Relaxed structures from a DFT study of the reaction SiH3Cl(g) → SiH2Cl* + H* (dissociative adsorption) at two neighbouring atoms of a step's edge (bare Si and bare Si) on otherwise H-covered Si(001)-2×1 with unrebonded SB steps

They can include metastable forms and reference structures, such as a clean host or a free molecule. Learned potentials proposed many of the starting structures, and made any amorphous part.

A slab (ClH101Si205, net moment 2 μB), relaxed in r2SCAN+rVV10 with the first 128 atoms held:
307
Lattice="15.3748 0 0 0 30.7495 0 0 0 25" pbc="T T F"
H 1.922 0.789 6
H 5.766 0.789 6
H 9.609 0.789 6
H 13.453 0.789 6
H 1.922 3.055 6
H 5.766 3.055 6
H 9.609 3.055 6
H 13.453 3.055 6
H 1.922 4.633 6
H 5.766 4.633 6
H 9.609 4.633 6
H 13.453 4.633 6
H 1.922 6.899 6
H 5.766 6.899 6
H 9.609 6.899 6
H 13.453 6.899 6
H 1.922 8.476 6
H 5.766 8.476 6
H 9.609 8.476 6
H 13.453 8.476 6
H 1.922 10.742 6
H 5.766 10.742 6
H 9.609 10.742 6
H 13.453 10.742 6
H 1.922 12.32 6
H 5.766 12.32 6
H 9.609 12.32 6
H 13.453 12.32 6
H 1.922 14.586 6
H 5.766 14.586 6
H 9.609 14.586 6
H 13.453 14.586 6
H 1.922 16.164 6
H 5.766 16.164 6
H 9.609 16.164 6
H 13.453 16.164 6
H 1.922 18.43 6
H 5.766 18.43 6
H 9.609 18.43 6
H 13.453 18.43 6
H 1.922 20.007 6
H 5.766 20.007 6
H 9.609 20.007 6
H 13.453 20.007 6
H 1.922 22.273 6
H 5.766 22.273 6
H 9.609 22.273 6
H 13.453 22.273 6
H 1.922 23.851 6
H 5.766 23.851 6
H 9.609 23.851 6
H 13.453 23.851 6
H 1.922 26.117 6
H 5.766 26.117 6
H 9.609 26.117 6
H 13.453 26.117 6
H 1.922 27.695 6
H 5.766 27.695 6
H 9.609 27.695 6
H 13.453 27.695 6
H 1.922 29.961 6
H 5.766 29.961 6
H 9.609 29.961 6
H 13.453 29.961 6
Si 1.922 1.922 6.968
Si 5.766 1.922 6.968
Si 9.609 1.922 6.968
Si 13.453 1.922 6.968
Si 1.922 5.766 6.968
Si 5.766 5.766 6.968
Si 9.609 5.766 6.968
Si 13.453 5.766 6.968
Si 1.922 9.609 6.968
Si 5.766 9.609 6.968
Si 9.609 9.609 6.968
Si 13.453 9.609 6.968
Si 1.922 13.453 6.968
Si 5.766 13.453 6.968
Si 9.609 13.453 6.968
Si 13.453 13.453 6.968
Si 1.922 17.297 6.968
Si 5.766 17.297 6.968
Si 9.609 17.297 6.968
Si 13.453 17.297 6.968
Si 1.922 21.14 6.968
Si 5.766 21.14 6.968
Si 9.609 21.14 6.968
Si 13.453 21.14 6.968
Si 1.922 24.984 6.968
Si 5.766 24.984 6.968
Si 9.609 24.984 6.968
Si 13.453 24.984 6.968
Si 1.922 28.828 6.968
Si 5.766 28.828 6.968
Si 9.609 28.828 6.968
Si 13.453 28.828 6.968
Si 0 1.922 8.327
Si 3.844 1.922 8.327
Si 7.687 1.922 8.327
Si 11.531 1.922 8.327
Si 0 5.766 8.327
Si 3.844 5.766 8.327
Si 7.687 5.766 8.327
Si 11.531 5.766 8.327
Si 0 9.609 8.327
Si 3.844 9.609 8.327
Si 7.687 9.609 8.327
Si 11.531 9.609 8.327
Si 0 13.453 8.327
Si 3.844 13.453 8.327
Si 7.687 13.453 8.327
Si 11.531 13.453 8.327
Si 0 17.297 8.327
Si 3.844 17.297 8.327
Si 7.687 17.297 8.327
Si 11.531 17.297 8.327
Si 0 21.14 8.327
Si 3.844 21.14 8.327
Si 7.687 21.14 8.327
Si 11.531 21.14 8.327
Si 0 24.984 8.327
Si 3.844 24.984 8.327
Si 7.687 24.984 8.327
Si 11.531 24.984 8.327
Si 0 28.828 8.327
Si 3.844 28.828 8.327
Si 7.687 28.828 8.327
Si 11.531 28.828 8.327
Si 0 0.002 9.624
Si 3.844 0.002 9.624
Si 7.687 0.002 9.624
Si 11.531 0.002 9.624
Si 0.001 7.685 9.624
Si 3.844 7.686 9.625
Si 7.688 7.686 9.625
Si 11.531 7.686 9.625
Si 0.002 3.843 9.745
Si 3.843 3.844 9.746
Si 7.688 3.843 9.745
Si 11.53 3.844 9.745
Si 3.861 11.514 9.715
Si 7.672 11.514 9.715
Si 11.547 11.514 9.715
Si 15.358 11.514 9.715
Si 3.861 15.372 9.685
Si 7.662 15.371 9.684
Si 11.555 15.371 9.686
Si 15.357 15.373 9.684
Si 3.878 19.218 9.683
Si 7.654 19.217 9.684
Si 11.565 19.217 9.683
Si 15.34 19.218 9.683
Si 3.864 23.065 9.686
Si 7.667 23.065 9.686
Si 11.551 23.065 9.686
Si 15.355 23.065 9.686
Si 3.861 26.923 9.714
Si 7.67 26.923 9.714
Si 11.548 26.923 9.714
Si 15.358 26.923 9.714
Si 1.922 0.021 10.932
Si 5.766 0.006 10.932
Si 9.609 0.02 10.932
Si 13.453 0.006 10.932
Si 1.922 7.667 10.933
Si 5.766 7.68 10.932
Si 9.61 7.667 10.935
Si 13.454 7.679 10.931
Si 1.921 15.328 10.995
Si 9.607 15.329 10.984
Si 1.922 19.218 10.954
Si 9.609 19.214 10.957
Si 1.922 23.109 10.995
Si 9.609 23.108 10.994
Si 13.454 3.842 11.15
Si 1.922 11.443 11.054
Si 9.61 11.441 11.055
Si 5.767 11.515 11.14
Si 13.452 11.514 11.141
Si 5.762 15.386 11.099
Si 13.457 15.385 11.099
Si 5.766 19.216 11.126
Si 13.452 19.216 11.127
Si 5.765 23.051 11.1
Si 13.453 23.05 11.1
Si 5.765 26.919 11.14
Si 13.453 26.918 11.14
Si 1.922 26.994 11.052
Si 9.609 26.993 11.052
Si 1.922 3.843 11.154
Si 5.766 3.844 11.152
Si 9.608 3.842 11.153
Si 1.92 13.383 12.336
Si 9.607 13.379 12.337
Si 1.921 17.286 12.269
Si 9.609 17.278 12.271
Si 1.922 21.15 12.268
Si 9.609 21.149 12.268
Si 1.922 25.054 12.334
Si 9.609 25.054 12.333
Si 1.922 1.831 12.416
Si 5.766 1.825 12.411
Si 9.609 1.83 12.416
Si 13.453 1.824 12.411
Si 1.922 5.856 12.416
Si 5.766 5.862 12.412
Si 9.608 5.854 12.416
Si 13.456 5.859 12.409
Si 1.921 9.487 12.401
Si 5.765 9.501 12.407
Si 9.612 9.487 12.405
Si 13.456 9.499 12.407
Si 1.922 28.949 12.399
Si 5.766 28.934 12.407
Si 9.609 28.949 12.399
Si 13.453 28.934 12.408
Si 5.76 13.475 12.499
Si 13.461 13.475 12.498
Si 5.766 17.291 12.525
Si 13.452 17.291 12.526
Si 5.765 21.142 12.522
Si 13.453 21.142 12.522
Si 5.765 24.955 12.496
Si 13.453 24.955 12.496
Si -0.001 1.21 13.629
Si 3.845 1.21 13.629
Si 7.687 1.21 13.629
Si 11.532 1.21 13.628
Si 0 6.476 13.629
Si 3.845 6.477 13.629
Si 7.687 6.478 13.63
Si 11.534 6.469 13.624
Si 0.001 8.888 13.627
Si 3.843 8.888 13.624
Si 7.687 8.892 13.624
Si 11.536 8.879 13.621
Si 0.001 29.548 13.624
Si 3.843 29.548 13.624
Si 7.688 29.548 13.624
Si 11.531 29.548 13.624
Si 7.758 13.533 13.737
Si 11.462 13.544 13.725
Si 0.073 13.476 13.777
Si 3.769 13.479 13.773
Si 0.111 17.296 13.763
Si 3.732 17.297 13.763
Si 7.799 17.3 13.764
Si 11.419 17.3 13.765
Si 0.111 21.138 13.761
Si 3.733 21.139 13.761
Si 7.798 21.143 13.76
Si 11.42 21.144 13.76
Si 0.071 24.956 13.769
Si 3.773 24.957 13.768
Si 7.758 24.959 13.768
Si 11.46 24.96 13.768
H 0.093 12.258 14.646
H 3.751 12.261 14.643
H 0.087 26.173 14.64
H 3.756 26.174 14.64
H 7.775 26.178 14.637
H 11.443 26.179 14.636
H 3.847 1.738 15.025
H 7.684 1.738 15.025
H 11.535 1.738 15.025
H 15.371 1.738 15.025
H 3.847 5.949 15.026
H 11.537 5.943 15.022
H 15.372 5.946 15.025
H 7.685 5.952 15.028
H 0.005 9.418 15.022
H 3.838 9.418 15.019
H 7.688 9.422 15.021
H 11.544 9.388 15.023
Si 0.715 15.387 15.001
Si 3.127 15.387 14.999
Si 8.408 15.389 15.009
Si 10.814 15.389 15.01
Si 0.718 19.218 14.98
Si 3.125 19.218 14.98
Si 8.406 19.224 14.98
Si 10.812 19.225 14.98
Si 0.716 23.049 14.996
Si 3.127 23.049 14.996
Si 8.404 23.053 14.996
Si 10.814 23.054 14.996
H 0.008 29.018 15.019
H 3.836 29.018 15.019
H 7.695 29.018 15.019
H 11.523 29.018 15.019
H 9.816 11.3 15.282
H 0.179 15.407 16.394
H 3.665 15.406 16.391
H 7.861 15.414 16.397
H 11.362 15.403 16.397
H 0.181 19.219 16.373
H 3.662 19.219 16.373
H 7.868 19.223 16.373
H 11.349 19.224 16.373
H 0.18 23.031 16.389
H 3.663 23.031 16.389
H 7.867 23.033 16.389
H 11.351 23.033 16.389
Si 10.085 11.669 16.689
Cl 12.119 11.746 16.991
H 9.523 13.007 16.981
H 9.52 10.657 17.607
